Relaxed point defects in Y3BiO6 (R-3)

Each is one defect in a periodic cell, named by the atoms that it adds and removes. Nearby atoms may have rearranged, and its site needn't be the most stable one. Unless it was free, the lattice is the bulk crystal's, which may come from another functional.

O in place of one Y atom (Bi6O37Y17, charge -2, atomic moments summing to 0.9 μB), loosely relaxed in r2SCAN:
60
Lattice="4.843 -8.3884 0 -4.843 -8.3884 0 0 0 -11.4793" pbc="T T T"
Bi 0.032 -16.647 -11.408
O -1.265 -12.484 -10.884
O 1.998 -11.555 -10.695
O 2.633 -9.013 -10.74
O -0.854 -9.223 -10.594
O -3.42 -7.15 -10.188
Y 1.528 -3.665 -10.074
Y 0.904 -7.779 -9.987
Y -2.369 -5.291 -10.025
O 0.604 -1.57 -9.915
O 3.159 -8.023 -9.696
Bi 0.005 -11.31 -9.501
O 1.5 -5.733 -9.265
Y 3.313 -10.306 -9.05
O -0.653 -3.99 -9.108
Y -2.46 -8.729 -9.027
O -1.038 -6.939 -8.926
O 1.167 -12.929 -8.367
O -2.128 -10.964 -8.39
O 1.218 -9.468 -8.368
Bi 0.054 -5.534 -7.664
O 3.683 -9.978 -6.811
O -2.859 -8.563 -6.788
O -0.775 -14.926 -6.557
Y 0.887 -13.413 -6.286
Y -2.368 -10.829 -6.207
Y 1.504 -9.25 -6.236
O 0.664 -7.104 -6.152
O -1.627 -5.334 -6.14
O 1.061 -4.24 -6.129
Bi -0.011 -16.71 -5.602
O 1.72 -11.404 -5.422
O -0.623 -9.538 -5.449
O -1.035 -12.463 -5.345
Y -1.46 -7.455 -5.248
Y 2.418 -5.903 -5.23
Y -0.896 -3.33 -5.25
O -3.5 -6.608 -4.566
O 0.944 -2.027 -4.584
O 2.645 -8.171 -4.52
Bi 0.052 -11.096 -3.825
O -0.925 -3.679 -3.091
O -1.193 -7.365 -3.046
O 2.121 -5.743 -3.046
Y -3.317 -6.448 -2.381
Y 0.896 -2.201 -2.404
O 0.691 -12.711 -2.295
O -1.682 -10.889 -2.279
Y 2.456 -8.037 -2.31
O 1.039 -9.788 -2.103
Bi 0.002 -5.568 -1.955
O 3.829 -9.705 -1.728
O -0.597 -15.114 -1.612
Y -1.44 -13.007 -1.462
O -3.169 -8.598 -1.501
Y 2.409 -11.451 -1.387
Y -0.919 -8.933 -1.312
O -1.99 -5.355 -0.816
O 1.125 -3.881 -0.821
O 0.769 -7.353 -0.74

O in place of one Y atom (Bi6O37Y17, charge -4, atomic moments summing to 0.9 μB), loosely relaxed in r2SCAN:
60
Lattice="4.843 -8.3884 0 -4.843 -8.3884 0 0 0 -11.4793" pbc="T T T"
Bi -0.02 -16.718 -11.337
O -1.702 -11.403 -11.305
O 0.193 -13.247 -11.046
O 2.054 -11.329 -10.657
O -0.728 -9.114 -10.501
O 2.988 -8.437 -10.286
O -3.454 -7.322 -10.086
Y 1.342 -3.624 -10.144
Y 0.942 -7.748 -10.017
Y -2.58 -5.317 -10.049
O 0.526 -1.533 -9.902
Bi -0.062 -11.495 -9.762
O 1.556 -5.702 -9.499
O -0.742 -4.004 -9.19
Y 3.239 -10.307 -9.036
Y -2.356 -8.827 -8.977
O -1.078 -6.93 -8.915
O -2.295 -11.067 -8.353
O 1.306 -9.314 -8.354
O 1.189 -12.928 -8.291
Bi 0.065 -5.524 -7.708
O 3.67 -10.081 -6.812
O -2.855 -8.603 -6.78
O -0.845 -14.925 -6.519
Y 0.907 -13.455 -6.259
Y -2.436 -10.908 -6.167
Y 1.476 -9.28 -6.221
O 0.668 -7.177 -5.971
O -1.656 -5.404 -6.032
O 1.076 -4.276 -5.831
Bi 4.82 -8.375 -5.619
O -0.653 -9.635 -5.521
O 1.695 -11.456 -5.444
O -1.016 -12.5 -5.286
Y -1.456 -7.538 -5.22
Y -0.932 -3.391 -5.219
Y 2.387 -5.949 -5.106
O -3.553 -6.749 -4.52
O 0.858 -1.946 -4.516
O 2.685 -8.334 -4.424
Bi 0.039 -11.158 -3.845
O -1.305 -7.635 -2.994
O -0.988 -3.609 -3.044
O 2.217 -5.881 -2.905
O -1.762 -11.08 -2.468
O 0.693 -12.853 -2.433
Y 0.85 -2.32 -2.363
Y -3.314 -6.612 -2.345
Y 2.431 -8.144 -2.241
Bi 0.001 -5.71 -2.022
O 1.026 -9.922 -1.936
O -0.591 -15.307 -1.53
O 3.826 -9.777 -1.414
O -3.211 -8.768 -1.384
Y -1.282 -13.052 -1.278
Y 2.363 -11.597 -1.34
Y -1 -9.258 -1.179
O 0.953 -4.099 -0.862
O 0.742 -7.408 -0.801
O -1.96 -5.453 -0.837

O in place of one Bi atom (Bi5O37Y18, charge -1), loosely relaxed in r2SCAN:
60
Lattice="4.843 -8.3884 0 -4.843 -8.3884 0 0 0 -11.4793" pbc="T T T"
Bi -4.776 -8.416 -11.438
O -1.133 -12.872 -10.692
O 2.016 -11.384 -10.692
O -0.895 -9.369 -10.711
O 3.146 -8.205 -10.107
Y 0.909 -7.858 -10.064
Y -2.42 -5.276 -10.028
Y 1.496 -3.678 -10.046
O -3.815 -7.07 -9.833
O 0.65 -1.572 -9.849
Bi 0.002 -11.2 -9.468
O -1.06 -6.948 -9.299
O 1.694 -5.846 -9.347
O -0.636 -4.03 -9.325
Y -0.946 -14.623 -9.049
Y 3.377 -10.31 -9.045
Y -2.433 -8.724 -8.985
O 0.865 -13.121 -8.366
O -2.09 -11.043 -8.389
O 1.218 -9.442 -8.431
Bi 0.03 -5.605 -7.651
O 3.344 -7.524 -7.284
O 3.474 -10.434 -6.903
O -1.035 -14.583 -6.77
O -2.442 -8.625 -6.845
Y 1.753 -9.151 -6.2
Y 0.971 -13.456 -6.126
Y -2.425 -10.767 -6.149
O -1.662 -5.304 -6.131
O 1.11 -4.278 -6.1
O 0.576 -7.156 -6.043
Y -1.527 -7.459 -5.217
Y -0.802 -3.333 -5.233
O -0.982 -12.482 -5.138
O 1.665 -11.397 -5.111
O -0.578 -9.656 -5.106
Y 2.294 -5.984 -5.102
O -3.499 -6.549 -4.571
O 0.925 -2.062 -4.559
O 2.62 -8.111 -4.464
Bi 0.034 -11.171 -3.819
O -1.12 -7.176 -2.954
O -0.826 -3.799 -2.951
O 1.967 -5.746 -2.903
Y -3.378 -6.516 -2.454
O 0.615 -12.682 -2.428
O -1.578 -10.977 -2.44
O 1.013 -9.933 -2.377
Y 2.498 -8.066 -2.361
Y 0.912 -2.213 -2.445
Bi -0.016 -5.588 -1.778
O -3.08 -8.657 -1.691
O -0.627 -15.151 -1.557
O 3.773 -9.776 -1.556
Y -1.463 -13.072 -1.385
Y 2.395 -11.54 -1.389
Y -0.902 -8.963 -1.421
O 0.86 -7.641 -0.802
O -2.249 -5.373 -0.776
O 1.359 -3.755 -0.779

O in place of one Bi atom (Bi5O37Y18, charge -3), loosely relaxed in r2SCAN:
60
Lattice="4.843 -8.3884 0 -4.843 -8.3884 0 0 0 -11.4793" pbc="T T T"
O 2.313 -11.349 -10.761
O -1.309 -13.075 -10.735
O -0.818 -9.097 -10.687
O 0.809 -1.761 -10.566
Y 0.974 -7.833 -10.071
Y -2.367 -5.203 -10.122
Y 1.577 -3.763 -10.039
O -3.684 -6.921 -9.869
O 3.12 -8.15 -9.806
Bi 0.081 -11.134 -9.738
Y -2.657 -8.723 -9.267
Y -0.801 -14.661 -9.233
Y 3.6 -10.161 -9.15
O -0.969 -6.825 -9.139
O -0.562 -4.07 -9.095
O 1.633 -5.845 -8.99
O -1.858 -11.013 -8.624
O 0.878 -12.892 -8.521
O 1.076 -9.587 -8.506
O 0.62 -1.387 -7.989
Bi -0.045 -5.591 -7.717
O -0.82 -14.82 -7.012
O -2.527 -8.343 -6.938
O 3.275 -10.159 -6.816
Y -2.415 -10.751 -6.482
O 0.562 -7.089 -6.354
O -1.656 -5.275 -6.378
O 0.962 -4.318 -6.376
Y 0.816 -13.375 -6.304
Y 1.351 -9.335 -6.244
Bi 0.067 -0.2 -6.205
O -1.163 -12.5 -5.63
O -0.727 -9.559 -5.369
Y 2.415 -5.956 -5.393
Y -1.533 -7.395 -5.265
Y -0.965 -3.315 -5.255
O 1.53 -11.456 -5.23
O 0.801 -1.946 -4.999
O 2.577 -8.127 -4.754
O -3.543 -6.522 -4.677
Bi -0.238 -11.182 -3.785
O 1.99 -5.654 -3.235
O -1.137 -3.997 -3.201
O -1.109 -7.283 -3.118
Y 2.552 -8.084 -2.483
O 0.98 -9.852 -2.444
Y -3.456 -6.46 -2.379
O 0.551 -12.699 -2.203
Bi -0.025 -5.553 -2.047
O -1.76 -10.85 -1.893
O -0.7 -15.137 -1.83
O 3.717 -9.818 -1.845
Y -1.559 -13.136 -1.455
Y 2.358 -11.513 -1.539
Y -0.85 -8.841 -1.425
O -2.967 -8.327 -1.392
Y 0.917 -1.816 -1.274
O 1.007 -7.512 -0.799
O -2.074 -5.35 -0.807
O 1.151 -4.067 -0.687

O in place of one Bi atom (Bi5O37Y18, charge -5), loosely relaxed in r2SCAN:
60
Lattice="4.843 -8.3884 0 -4.843 -8.3884 0 0 0 -11.4793" pbc="T T T"
O -1.219 -13.003 -10.753
O 2.195 -11.322 -10.82
O -0.748 -9.303 -10.753
O 0.85 -1.761 -10.602
Y -2.365 -5.249 -10.166
Y 0.969 -7.849 -10.108
Y 1.558 -3.796 -10.015
O -3.753 -6.939 -9.938
O 3.139 -8.191 -9.815
Bi 0.111 -11.151 -9.645
O -1.021 -6.913 -9.519
Y -2.638 -8.688 -9.332
O -0.583 -4.006 -9.274
Y -0.842 -14.668 -9.244
Y 3.652 -10.194 -9.133
O 1.676 -5.887 -9.133
O -1.901 -11.041 -8.6
O 1.002 -12.974 -8.438
O 1.05 -9.501 -8.435
O 0.654 -1.37 -7.999
Bi -0.136 -5.644 -7.728
O -0.867 -14.783 -7.018
O -2.514 -8.208 -7.019
O 3.276 -10.178 -6.822
Y -2.481 -10.783 -6.488
Y 0.866 -13.399 -6.258
O 0.993 -4.253 -6.274
Y 1.364 -9.297 -6.199
Bi 0.068 -0.148 -6.198
O 0.605 -7.153 -6.113
O -1.729 -5.229 -6.036
O -1.126 -12.49 -5.602
O -0.766 -9.575 -5.423
Y 2.383 -5.926 -5.389
Y -1.533 -7.39 -5.258
O 1.521 -11.412 -5.179
Y -0.925 -3.293 -5.231
O 0.825 -1.825 -4.959
O 2.728 -8.139 -4.718
O -3.66 -6.656 -4.637
Bi -0.275 -11.172 -3.855
O 2.014 -5.678 -3.203
O -1.166 -7.273 -3.093
O -1.028 -3.88 -3.125
O 0.976 -9.824 -2.491
Y 2.568 -8.074 -2.473
Y -3.474 -6.502 -2.37
O 0.549 -12.717 -2.291
Bi -0.025 -5.546 -2.035
O -1.784 -10.857 -1.909
O -0.701 -15.134 -1.758
O 3.697 -9.783 -1.765
Y 2.314 -11.477 -1.566
Y -1.536 -13.116 -1.454
Y -0.84 -8.873 -1.436
O -2.964 -8.352 -1.357
Y 0.903 -1.842 -1.287
O -2.103 -5.316 -0.879
O 0.99 -7.518 -0.839
O 1.176 -4.091 -0.692

O in place of one Bi atom (Bi5O37Y18, charge -2, atomic moments summing to 0.9 μB), loosely relaxed in r2SCAN:
60
Lattice="4.843 -8.3884 0 -4.843 -8.3884 0 0 0 -11.4793" pbc="T T T"
Bi -4.775 -8.414 -11.468
O -1.149 -12.871 -10.678
O 2.029 -11.402 -10.673
O -0.886 -9.357 -10.7
O 3.132 -8.204 -10.125
Y 0.901 -7.854 -10.064
Y -2.405 -5.282 -10.015
Y 1.49 -3.69 -10.039
O 0.651 -1.586 -9.86
O -3.812 -7.058 -9.842
Bi 0.001 -11.2 -9.469
O 1.699 -5.853 -9.351
O -1.059 -6.952 -9.281
O -0.637 -4.025 -9.302
Y -0.943 -14.634 -9.055
Y 3.386 -10.292 -9.046
Y -2.451 -8.719 -9
O 0.856 -13.116 -8.374
O -2.087 -11.031 -8.398
O 1.221 -9.45 -8.436
Bi 0.04 -5.607 -7.624
O 3.341 -7.574 -7.329
O 3.529 -10.398 -6.922
O -2.503 -8.608 -6.871
O -1.046 -14.635 -6.793
Y -2.418 -10.767 -6.159
Y 1.749 -9.165 -6.207
Y 0.966 -13.438 -6.135
O -1.655 -5.31 -6.145
O 1.097 -4.273 -6.1
O 0.587 -7.154 -6.034
O -1.01 -12.521 -5.252
O 1.704 -11.409 -5.228
O -0.59 -9.62 -5.216
Y -1.538 -7.475 -5.238
Y -0.805 -3.312 -5.244
Y 2.318 -5.964 -5.109
O -3.503 -6.518 -4.556
O 2.603 -8.122 -4.458
O 0.955 -2.063 -4.545
Bi 0.038 -11.164 -3.828
O -1.136 -7.222 -2.983
O -0.863 -3.762 -2.972
O 2.021 -5.739 -2.919
Y 2.482 -8.076 -2.352
Y -3.37 -6.499 -2.44
Y 0.921 -2.228 -2.437
O 0.635 -12.734 -2.282
O -1.631 -10.963 -2.309
O 1.044 -9.889 -2.25
Bi -0.018 -5.588 -1.819
O -3.095 -8.647 -1.673
O -0.631 -15.169 -1.537
O 3.793 -9.767 -1.533
Y -1.456 -13.061 -1.377
Y 2.385 -11.531 -1.382
Y -0.9 -8.965 -1.413
O 0.843 -7.56 -0.783
O 1.287 -3.815 -0.753
O -2.161 -5.397 -0.746

Y in place of one O atom (Bi6O35Y19, charge +3), loosely relaxed in r2SCAN:
60
Lattice="4.843 -8.3884 0 -4.843 -8.3884 0 0 0 -11.4793" pbc="T T T"
Y 0.692 -13.522 -11.369
O -1.257 -12.845 -10.847
O 2.033 -11.654 -10.775
O -0.935 -9.353 -10.703
Y 0.908 -7.827 -10.133
O -3.763 -6.962 -10.063
Y 1.475 -3.613 -10.041
O 3.139 -8.21 -9.945
Y -1.998 -5.335 -9.681
O 0.66 -1.608 -9.595
Bi -0.013 -11.045 -9.427
O 1.722 -5.837 -9.436
Y -1.027 -14.689 -9.019
Y 3.433 -10.265 -9.047
Y -2.506 -8.741 -9.048
O -0.93 -7.062 -9.03
O -0.522 -3.977 -9.026
O 0.872 -13.184 -8.602
O -1.976 -11.042 -8.38
O 1.199 -9.474 -8.432
Bi 0.283 -5.659 -7.527
O -0.943 -14.909 -6.892
O 3.613 -10.06 -6.857
O -2.735 -8.664 -6.84
Y 0.917 -13.451 -6.374
O -1.643 -5.408 -6.345
Y -2.389 -10.906 -6.187
Y 1.491 -9.318 -6.215
O 0.679 -7.235 -5.969
O 1.086 -4.299 -5.905
Bi -0.009 -0.062 -5.775
O 1.672 -11.487 -5.513
O -1.014 -12.579 -5.426
O -0.624 -9.691 -5.266
Y -1.453 -7.52 -5.334
Y -0.945 -3.426 -5.306
Y 2.455 -5.964 -5.163
O -3.584 -6.628 -4.732
O 0.758 -1.909 -4.683
O 2.797 -8.248 -4.6
Bi 0.03 -11.285 -3.915
O -1.158 -7.221 -3.106
O -1.024 -3.732 -3.088
O 2.172 -5.895 -2.963
Y -3.247 -6.517 -2.628
O -1.814 -10.901 -2.472
Y 2.264 -8.135 -2.464
Y 0.78 -2.128 -2.509
O 0.937 -9.877 -2.238
O 0.489 -12.945 -1.943
O -3.209 -8.531 -1.854
Bi -0.101 -5.603 -1.884
O 3.664 -9.637 -1.746
Y -1.815 -12.864 -1.564
Y 2.412 -11.397 -1.488
Y -1.008 -8.984 -1.447
O 0.711 -7.497 -0.835
O 1.07 -3.723 -0.794
O -2.045 -5.541 -0.697
Bi -0.034 -16.712 -0.165

Y in place of one O atom (Bi6O35Y19, charge +5), loosely relaxed in r2SCAN:
60
Lattice="4.843 -8.3884 0 -4.843 -8.3884 0 0 0 -11.4793" pbc="T T T"
O -1.129 -12.584 -10.699
O 2.118 -11.291 -10.69
O -0.734 -9.371 -10.661
Y 0.864 -7.842 -10.206
O -3.644 -7.083 -10.244
Y -2.267 -5.245 -10.161
Y 1.534 -3.608 -9.987
O 0.709 -1.581 -9.745
Y -0.627 -14.375 -9.649
O 3.236 -8.094 -9.595
Bi 0.076 -11.072 -9.437
O -0.937 -6.892 -9.327
O -0.561 -4.017 -9.245
Y 3.468 -10.37 -9.057
Y -2.41 -8.657 -9.075
O 2.005 -5.88 -8.855
O 0.908 -13.349 -8.471
O -1.964 -10.886 -8.441
O 1.193 -9.207 -8.205
Y 2.518 -7.634 -7.596
Bi -0.069 -5.531 -7.62
O 3.477 -9.911 -6.835
O -2.768 -8.576 -6.835
Y 1.029 -13.446 -6.251
Y -2.347 -10.895 -6.325
O 0.762 -7.192 -6.17
O -1.627 -5.388 -5.982
O 0.961 -4.119 -5.989
O -1.105 -12.97 -5.887
Y 1.332 -9.485 -5.804
Bi -4.724 -8.356 -5.739
O 1.644 -11.569 -5.282
O -0.756 -9.675 -5.26
Y -1.477 -7.509 -5.155
Y -0.95 -3.331 -5.174
Y 2.139 -5.74 -4.992
O 2.816 -8.023 -4.72
O 0.731 -1.646 -4.667
O -3.646 -6.792 -4.578
Bi -0.187 -11.439 -3.769
O -1.241 -7.262 -2.975
O -0.762 -3.762 -3.033
O 2.085 -5.734 -2.899
O 0.97 -9.914 -2.665
Y 2.478 -8.05 -2.446
Y 0.883 -2.23 -2.409
O -1.744 -10.945 -2.265
Y -3.409 -6.503 -2.312
O 0.595 -12.777 -2.184
O 3.736 -9.734 -1.77
Bi -0.045 -5.56 -1.826
Y 2.343 -11.476 -1.463
Y -0.904 -9.002 -1.487
O -3.185 -8.651 -1.479
O -0.698 -15.173 -1.274
Y -1.526 -13.035 -1.344
O 0.915 -7.664 -0.856
O -2.083 -5.298 -0.848
O 1.19 -3.847 -0.696
Bi -0.011 -0.175 -0.038

Y in place of one O atom (Bi6O35Y19, charge -1), relaxed in r2SCAN:
60
Lattice="4.843 -8.3884 0 -4.843 -8.3884 0 0 0 -11.4793" pbc="T T T"
Bi 4.719 -8.516 -11.463
O -1.141 -12.573 -10.739
O 2.161 -11.344 -10.687
O -0.742 -9.386 -10.688
O -3.731 -7.067 -10.217
Y 1.01 -7.802 -10.104
Y -2.286 -5.295 -10.109
Y 1.529 -3.689 -10.055
O 0.683 -1.645 -9.944
Bi 0.043 -11.113 -9.461
O -0.978 -6.963 -9.491
O 1.798 -5.831 -9.536
Y -0.779 -14.415 -9.437
O 3.337 -8.124 -9.359
Y -2.398 -8.694 -9.175
Y 3.495 -10.454 -9.064
O -0.563 -4.136 -9.125
O 0.93 -13.204 -8.634
O -2.036 -10.957 -8.481
O 1.334 -9.319 -8.287
Bi 0.019 -5.725 -7.624
Y 3.231 -8.105 -7.054
O -0.62 -1.676 -7.082
O -2.168 -8.499 -7.04
Y 0.861 -13.373 -6.398
Y -2.646 -10.612 -6.27
O -1.678 -5.454 -6.267
O 0.865 -4.183 -6.268
O 1.645 -11.432 -6.159
Y 0.837 -9.452 -6.099
O 1.319 -7.242 -6.114
O -1.138 -12.301 -5.591
Y -1.076 -3.057 -5.323
Y 2.273 -5.471 -5.178
Y -1.856 -7.381 -5.111
O -0.966 -9.524 -4.898
O 2.589 -9.327 -4.688
Bi -0.02 -16.164 -4.614
O 0.853 -2.193 -4.542
O 1.373 -14.271 -4.363
Bi -0.031 -11.299 -3.745
O 2.024 -5.833 -3.058
O -0.952 -3.783 -3.048
O -1.354 -7.268 -2.897
Y 2.433 -8.182 -2.588
O -1.694 -11.003 -2.383
Y 0.845 -2.221 -2.445
O 0.946 -9.895 -2.241
Y -3.476 -6.435 -2.181
O 0.51 -12.739 -2.008
Bi -0.073 -5.584 -1.939
O 3.713 -9.765 -1.7
Y -1.583 -13.1 -1.369
Y 2.341 -11.507 -1.407
Y -0.915 -8.979 -1.402
O -0.775 -15.158 -1.274
O -3.205 -8.693 -1.285
O 0.911 -7.598 -0.834
O -2.053 -5.322 -0.795
O 1.174 -3.862 -0.792

Y in place of one O atom (Bi6O35Y19, charge +4, atomic moments summing to 0.7 μB), loosely relaxed in r2SCAN:
60
Lattice="4.843 -8.3884 0 -4.843 -8.3884 0 0 0 -11.4793" pbc="T T T"
Y 0.735 -13.49 -11.354
O -1.248 -12.846 -10.865
O 1.973 -11.646 -10.737
O -0.915 -9.353 -10.683
Y 0.893 -7.814 -10.123
O -3.765 -6.951 -10.052
Y 1.456 -3.629 -10.109
O 0.615 -1.5 -9.958
O 3.141 -8.191 -9.933
Y -2.002 -5.323 -9.586
O 1.714 -5.818 -9.453
Bi -0.051 -11.046 -9.402
Y 3.396 -10.257 -9.06
Y -2.507 -8.73 -9.065
O -0.508 -3.917 -9.053
Y -1.038 -14.651 -8.99
O -0.941 -7.074 -9.003
O 0.853 -13.189 -8.576
O 1.221 -9.491 -8.454
O -2.118 -11.003 -8.43
Bi 0.312 -5.636 -7.508
O -0.953 -14.903 -6.873
O 3.639 -10.054 -6.893
O -2.755 -8.662 -6.861
Y 0.914 -13.452 -6.352
O -1.643 -5.4 -6.38
Y -2.402 -10.907 -6.192
Y 1.505 -9.312 -6.225
O 0.689 -7.224 -5.989
O 1.085 -4.308 -5.868
Bi -0.008 -0.057 -5.773
O 1.677 -11.478 -5.522
O -1.018 -12.572 -5.42
Y -1.449 -7.524 -5.351
O -0.617 -9.694 -5.292
Y -0.947 -3.416 -5.302
Y 2.463 -5.973 -5.137
O -3.563 -6.641 -4.72
O 0.763 -1.899 -4.692
O 2.788 -8.281 -4.585
Bi 0.041 -11.278 -3.932
O -1.167 -7.272 -3.101
O -1.018 -3.71 -3.087
O 2.227 -5.942 -2.932
Y -3.213 -6.554 -2.618
O -1.814 -10.889 -2.488
Y 2.26 -8.179 -2.453
Y 0.782 -2.13 -2.525
O 0.96 -9.915 -2.212
O 0.49 -13.02 -1.943
Bi -0.079 -5.62 -1.896
O -3.227 -8.555 -1.729
Y -1.787 -12.853 -1.587
O 3.693 -9.654 -1.637
Y 2.433 -11.426 -1.474
Y -0.991 -9.009 -1.437
O 0.718 -7.501 -0.829
O 1.069 -3.753 -0.845
O -2.013 -5.507 -0.686
Bi 4.784 -8.329 -0.074

Y in place of one O atom (Bi6O35Y19, charge +2, atomic moments summing to 0.9 μB), loosely relaxed in r2SCAN:
60
Lattice="4.843 -8.3884 0 -4.843 -8.3884 0 0 0 -11.4793" pbc="T T T"
Y 0.634 -13.598 -11.416
O -1.294 -12.771 -10.777
O 2.05 -11.624 -10.776
O -0.946 -9.337 -10.716
Y 0.903 -7.835 -10.12
O 3.145 -8.208 -9.96
O -3.758 -6.998 -9.98
Y 1.459 -3.612 -10.036
Y -2.062 -5.322 -9.74
O 0.66 -1.611 -9.571
Bi -0.018 -11.094 -9.459
O 1.707 -5.844 -9.436
Y 3.424 -10.275 -9.054
Y -1.031 -14.677 -9.022
Y -2.503 -8.738 -9.039
O -0.935 -7.059 -9.033
O -0.543 -3.976 -9.023
O 0.83 -13.164 -8.576
O -1.973 -11.048 -8.367
O 1.207 -9.482 -8.436
Bi 0.242 -5.65 -7.564
O -0.951 -14.91 -6.892
O 3.614 -10.061 -6.852
O -2.747 -8.661 -6.829
Y 0.908 -13.443 -6.36
O -1.653 -5.405 -6.33
Y -2.387 -10.902 -6.191
Y 1.488 -9.317 -6.226
O 0.672 -7.234 -5.99
O 1.082 -4.297 -5.904
Bi -0.012 -0.064 -5.771
O 1.674 -11.486 -5.507
O -1.022 -12.581 -5.42
O -0.625 -9.684 -5.282
Y -1.449 -7.521 -5.337
Y -0.942 -3.424 -5.306
Y 2.439 -5.968 -5.166
O -3.583 -6.636 -4.736
O 0.766 -1.907 -4.683
O 2.785 -8.248 -4.598
Bi 0.03 -11.286 -3.894
O -1.129 -7.228 -3.118
O -0.997 -3.728 -3.091
O 2.194 -5.885 -2.96
Y -3.218 -6.514 -2.632
Y 2.276 -8.126 -2.455
Y 0.792 -2.145 -2.504
O -1.796 -10.897 -2.45
O 0.951 -9.876 -2.226
O 0.559 -12.913 -2.018
O -3.193 -8.542 -1.885
Bi -0.085 -5.596 -1.879
O 3.677 -9.633 -1.764
Y -1.79 -12.873 -1.522
Y 2.413 -11.413 -1.477
Y -0.999 -8.985 -1.454
O 0.72 -7.494 -0.825
O 1.053 -3.725 -0.791
O -2.029 -5.542 -0.717
Bi 0.006 -16.722 -0.162

Bi in place of one O atom (Bi7O35Y18, charge +1), loosely relaxed in r2SCAN:
60
Lattice="4.843 -8.3884 0 -4.843 -8.3884 0 0 0 -11.4793" pbc="T T T"
Bi 0.135 -0.3 -11.468
O -1.135 -12.417 -10.837
O 2.194 -11.283 -10.656
O -0.935 -9.287 -10.671
Y -0.795 -14.461 -10.152
O -3.623 -7.107 -10.222
Y 0.939 -7.83 -10.106
O 3.22 -8.223 -10.042
O 1.727 -5.783 -9.989
Y -2.236 -5.217 -10.004
Y 1.505 -3.584 -10.044
O 0.648 -1.538 -9.599
Bi 0.064 -11.07 -9.484
O -1.008 -6.937 -9.126
O -0.577 -3.991 -9.005
Y 3.406 -10.238 -8.896
Y -2.456 -8.656 -8.947
O 0.946 -13.098 -8.633
O -1.987 -10.947 -8.394
O 1.3 -9.331 -8.305
Bi 0.191 -5.672 -7.65
Bi 3.467 -6.642 -7.374
O -2.843 -8.659 -6.704
O 3.685 -9.976 -6.649
Y 1.125 -13.37 -6.399
O -1.556 -5.405 -6.31
Y -2.375 -10.932 -6.246
Y 1.479 -9.205 -6.084
O -1.096 -13.168 -5.952
O 1.008 -4.278 -6.017
O 0.467 -7.19 -5.828
O 1.699 -11.456 -5.437
Bi -4.801 -8.396 -5.408
O -0.668 -9.695 -5.294
Y -0.885 -3.407 -5.229
Y -1.536 -7.516 -5.137
Y 2.039 -5.945 -4.919
O -3.526 -6.442 -4.562
O 0.924 -2.099 -4.631
O 2.646 -8.115 -4.402
Bi -0.02 -11.326 -3.855
O -0.85 -3.849 -3.013
O -1.182 -7.138 -2.927
O 2.063 -5.765 -2.791
O 0.954 -9.949 -2.495
Y 0.866 -2.223 -2.481
O -1.718 -10.914 -2.403
Y -3.37 -6.417 -2.321
Y 2.439 -8.063 -2.247
O 0.596 -12.742 -2.147
O -3.183 -8.592 -1.769
O 3.724 -9.753 -1.718
Bi -0.045 -5.57 -1.695
Y -1.547 -12.906 -1.429
Y 2.353 -11.498 -1.381
Y -0.964 -8.993 -1.446
O -0.696 -15.108 -1.032
O 0.79 -7.713 -0.819
O -2.096 -5.311 -0.741
O 1.176 -3.633 -0.749

Bi in place of one O atom (Bi7O35Y18, charge +3), loosely relaxed in r2SCAN:
60
Lattice="4.843 -8.3884 0 -4.843 -8.3884 0 0 0 -11.4793" pbc="T T T"
Bi 0.088 -0.32 -11.455
O -1.142 -12.434 -10.857
O 2.24 -11.292 -10.654
O -0.795 -9.299 -10.637
O -3.468 -7.149 -10.314
Y -0.518 -14.401 -10.171
Y 0.983 -7.831 -10.078
Y -2.128 -5.207 -10.05
Y 1.57 -3.589 -9.989
O 3.25 -8.139 -9.876
O 0.722 -1.559 -9.617
Bi 0.106 -11.073 -9.497
O 2.061 -5.767 -9.36
O -0.879 -6.892 -9.114
Y -2.37 -8.648 -9.005
O -0.511 -4.002 -9.006
Y 3.439 -10.26 -8.924
O 0.972 -13.239 -8.705
O -1.93 -10.918 -8.388
O 1.256 -9.365 -8.344
Bi 3.201 -6.739 -7.664
Bi 0.086 -5.614 -7.519
O -2.828 -8.619 -6.784
O 3.603 -9.998 -6.719
Y 1.024 -13.418 -6.466
Y -2.428 -10.839 -6.289
O -1.653 -5.385 -6.208
O -1.189 -13.361 -6.149
Y 1.406 -9.226 -6.124
O 0.974 -4.125 -5.815
O 0.444 -7.197 -5.724
Bi -0.007 -16.746 -5.61
O 1.588 -11.491 -5.519
O -0.731 -9.714 -5.308
Y -1.012 -3.343 -5.203
Y -1.581 -7.554 -5.093
Y 2.042 -5.91 -4.935
O 0.735 -1.687 -4.621
O 2.786 -8.12 -4.508
O -3.658 -6.652 -4.531
Bi -0.06 -11.335 -3.862
O -0.858 -3.774 -3.029
O -1.265 -7.211 -2.894
O 2.11 -5.802 -2.822
O 0.937 -9.926 -2.547
Y 0.847 -2.224 -2.453
O -1.755 -10.907 -2.417
Y 2.442 -8.066 -2.301
Y -3.417 -6.469 -2.267
O 0.604 -12.749 -2.176
Bi -0.067 -5.569 -1.8
O 3.717 -9.741 -1.726
O -3.191 -8.655 -1.611
Y -1.55 -12.917 -1.445
Y 2.342 -11.496 -1.4
Y -0.945 -8.989 -1.423
O -0.669 -15.089 -0.99
O 0.838 -7.639 -0.787
O -2.061 -5.294 -0.777
O 1.156 -3.741 -0.714
